Relaxed crystal structures

Ti2Co3Ni3 (P-6m2), relaxed in r2SCAN:
{"group": "P-6m2", "cell": {"a": 5.052, "c": 4.177}, "sites": [["Ti", "1c", "1/3", "2/3", 0], ["Ti", "1f", "2/3", "1/3", 0.5], ["Co", "3j", 0.8392, 0.1608, 0], ["Ni", "3k", 0.1615, 0.8385, 0.5]]}

Ti2Co3Ni3 (Pmmm), relaxed in r2SCAN:
{"group": "Pmmm", "cell": {"a": 3.535, "b": 3.59, "c": 7.217}, "sites": [["Ti", "2q", 0, 0, 0.2467], ["Co", "1e", 0, 0.5, 0], ["Co", "2t", 0.5, 0.5, 0.2479], ["Ni", "1b", 0.5, 0, 0], ["Ni", "1d", 0.5, 0, 0.5], ["Ni", "1g", 0, 0.5, 0.5]]}

NiPd3 (P4/mmm), relaxed in r2SCAN:
{"group": "P4/mmm", "cell": {"a": 2.747, "c": 7.396}, "sites": [["Ni", "1a", 0, 0, 0], ["Pd", "2h", 0.5, 0.5, 0.2277], ["Pd", "1b", 0, 0, 0.5]]}

NiPd3 (P4/nmm), relaxed in r2SCAN:
{"group": "P4/nmm", "origin": 2, "cell": {"a": 2.741, "c": 14.801}, "sites": [["Ni", "2c", 0.25, 0.25, 0.0473], ["Pd", "2c", 0.25, 0.25, 0.8364], ["Pd", "2c", 0.25, 0.25, 0.2995], ["Pd", "2c", 0.25, 0.25, 0.5666]]}
